Relaxed structures: F-43m CdSe(110) on F-43m ZnS(110)

3 cells of CdSe(110) on 4 of ZnS(110), with [1-1-2] along [1-10]; the film is strained by +1.5% and +1.5% in the plane and −1.4% along its normal. The learned potential PET-MAD placed the film on the substrate, for up to three pairs of terminations. DFT then relaxed up to 6 Å on each side of the interface, with the rest of the substrate held and the rest of the film rigid, and the same atoms of each slab alone.

The interface (33 Cd, 40 S, 33 Se and 40 Zn atoms), relaxed in r2SCAN+rVV10:
146
Lattice="7.595 0 0 0 10.7409 0 0 0 56" pbc="T T F"
S 3.796 4.121 7.482
S 7.593 4.121 7.482
S 3.796 9.491 7.482
S 7.593 9.491 7.482
Zn 1.896 3.067 8.047
Zn 5.693 3.067 8.047
Zn 1.896 8.438 8.047
Zn 5.693 8.438 8.047
Zn 0.002 5.366 9.422
Zn 3.799 5.366 9.422
Zn 0.002 10.737 9.422
Zn 3.799 10.737 9.422
S 1.9 1.343 9.524
S 5.697 1.343 9.524
S 1.9 6.714 9.524
S 5.697 6.714 9.524
Zn 1.9 2.696 11.43
Zn 5.697 2.696 11.43
S 0.001 4.047 11.381
S 3.799 4.047 11.381
Zn 1.9 8.066 11.43
Zn 5.697 8.066 11.43
S 0.001 9.418 11.381
S 3.799 9.418 11.381
Zn 0 0 13.3
Zn 3.798 0 13.3
S 1.899 1.343 13.3
S 5.696 1.343 13.3
Zn 0 5.37 13.3
Zn 3.798 5.37 13.3
S 1.899 6.713 13.3
S 5.696 6.713 13.3
Zn 1.899 2.685 15.199
Zn 5.696 2.685 15.199
S 0 4.028 15.199
S 3.798 4.028 15.199
Zn 1.899 8.056 15.199
Zn 5.696 8.056 15.199
S 0 9.398 15.199
S 3.798 9.398 15.199
Zn 0 0 17.098
Zn 3.798 0 17.098
S 1.899 1.343 17.098
S 5.696 1.343 17.098
Zn 0 5.37 17.098
Zn 3.798 5.37 17.098
S 1.899 6.713 17.098
S 5.696 6.713 17.098
Zn 1.899 2.685 18.997
Zn 5.696 2.685 18.997
S 0 4.028 18.997
S 3.798 4.028 18.997
Zn 1.899 8.056 18.997
Zn 5.696 8.056 18.997
S 0 9.398 18.997
S 3.798 9.398 18.997
S 1.914 6.648 20.831
Zn 3.782 0.02 20.852
Zn 7.577 0.047 20.888
S 5.665 1.361 20.869
Zn 7.581 5.364 20.862
S 5.703 6.727 20.937
S 1.9 1.388 20.955
Zn 3.834 5.323 20.961
Zn 1.814 8.073 22.627
S 7.573 3.944 22.74
S 3.75 9.33 22.704
Zn 5.654 2.638 22.836
S 0 9.437 22.767
Zn 1.967 2.734 22.903
Zn 5.704 8.066 22.891
S 3.832 4.103 22.975
Zn 7.391 5.679 24.124
Zn 3.802 0.267 24.198
S 5.803 1.133 24.543
S 1.707 6.814 24.523
Zn 0.192 10.714 24.717
Zn 3.702 5.656 24.844
S 2.015 1.463 24.893
S 5.663 6.864 24.881
Se 0.335 9.554 26.947
Cd 0.764 6.931 27.027
Cd 2.892 2.708 27.172
Se 2.958 5.383 27.221
Se 5.484 2.57 27.324
Cd 5.731 0.06 27.649
Se 6.906 5.984 29.1
Cd 4.352 6.609 29.1
Se 4.134 9.321 29.122
Cd 1.653 10.3 29.174
Se 1.508 2.18 29.326
Cd 6.683 3.361 29.444
Cd 2.95 3.17 31.318
Se 2.991 5.834 31.288
Se 0.375 9.4 31.322
Cd 5.438 10.25 31.289
Se 5.407 2.183 31.431
Cd 0.481 6.747 31.355
Se 1.664 2.235 33.455
Cd 6.757 3.149 33.456
Se 6.728 5.815 33.455
Cd 4.225 6.729 33.456
Se 4.196 9.395 33.455
Cd 1.694 10.309 33.456
Se 5.462 2.235 35.585
Cd 2.959 3.149 35.586
Se 2.93 5.815 35.585
Cd 0.428 6.729 35.586
Se 0.399 9.395 35.585
Cd 5.491 10.309 35.586
Se 1.664 2.235 37.715
Cd 6.757 3.149 37.716
Se 6.728 5.815 37.715
Cd 4.225 6.729 37.716
Se 4.196 9.395 37.715
Cd 1.694 10.309 37.716
Se 5.462 2.235 39.845
Cd 2.959 3.149 39.846
Se 2.93 5.815 39.845
Cd 0.428 6.729 39.846
Se 0.399 9.395 39.845
Cd 5.491 10.309 39.846
Se 1.664 2.235 41.975
Cd 6.757 3.149 41.976
Se 6.728 5.815 41.975
Cd 4.225 6.729 41.976
Se 4.196 9.395 41.975
Cd 1.694 10.309 41.976
Se 5.497 2.257 44.132
Cd 2.993 3.17 44.051
Se 2.965 5.837 44.132
Cd 0.462 6.75 44.051
Se 0.433 9.417 44.132
Cd 5.525 10.331 44.051
Se 1.684 2.25 46.188
Se 6.747 5.83 46.188
Se 4.215 9.41 46.188
Cd 6.778 3.164 46.333
Cd 4.247 6.745 46.333
Cd 1.715 10.325 46.333
Cd 3.353 3.43 47.805
Cd 0.822 7.011 47.805
Cd 5.885 10.591 47.805
Se 5.592 2.328 48.516
Se 3.06 5.909 48.516
Se 0.529 9.489 48.516

The strained slab of F-43m CdSe(110) alone (33 Cd and 33 Se atoms), relaxed in r2SCAN+rVV10:
66
Lattice="7.595 0 0 0 10.7409 0 0 0 35.84" pbc="T T F"
Se 5.586 2.309 7.12
Se 3.054 5.891 7.122
Se 0.523 9.471 7.122
Cd 3.35 3.413 7.828
Cd 0.816 6.993 7.828
Cd 5.88 10.573 7.828
Cd 6.772 3.158 9.299
Cd 4.24 6.739 9.3
Cd 1.708 10.32 9.3
Se 1.678 2.243 9.446
Se 6.741 5.823 9.446
Se 4.209 9.403 9.446
Se 5.486 2.258 11.498
Se 2.954 5.837 11.498
Se 0.421 9.418 11.498
Cd 2.98 3.169 11.582
Cd 0.449 6.75 11.582
Cd 5.512 10.331 11.583
Se 1.648 2.237 13.659
Cd 6.741 3.151 13.66
Se 6.712 5.817 13.659
Cd 4.209 6.732 13.66
Se 4.18 9.398 13.659
Cd 1.677 10.312 13.66
Se 5.446 2.237 15.789
Cd 2.943 3.151 15.79
Se 2.914 5.817 15.789
Cd 0.411 6.732 15.79
Se 0.382 9.398 15.789
Cd 5.475 10.312 15.79
Se 1.648 2.237 17.919
Cd 6.741 3.151 17.92
Se 6.712 5.817 17.919
Cd 4.209 6.732 17.92
Se 4.18 9.398 17.919
Cd 1.677 10.312 17.92
Se 5.446 2.237 20.049
Cd 2.943 3.151 20.05
Se 2.914 5.817 20.049
Cd 0.411 6.732 20.05
Se 0.382 9.398 20.049
Cd 5.475 10.312 20.05
Se 1.648 2.237 22.179
Cd 6.741 3.151 22.18
Se 6.712 5.817 22.179
Cd 4.209 6.732 22.18
Se 4.18 9.398 22.179
Cd 1.677 10.312 22.18
Se 5.48 2.259 24.336
Cd 2.977 3.173 24.255
Se 2.949 5.84 24.336
Cd 0.445 6.753 24.255
Se 0.417 9.42 24.336
Cd 5.509 10.334 24.255
Se 1.668 2.252 26.392
Se 6.731 5.833 26.392
Se 4.199 9.413 26.392
Cd 6.762 3.167 26.537
Cd 4.231 6.747 26.537
Cd 1.699 10.328 26.537
Cd 3.337 3.433 28.009
Cd 0.806 7.013 28.009
Cd 5.869 10.594 28.009
Se 5.576 2.331 28.72
Se 3.044 5.911 28.72
Se 0.513 9.492 28.72
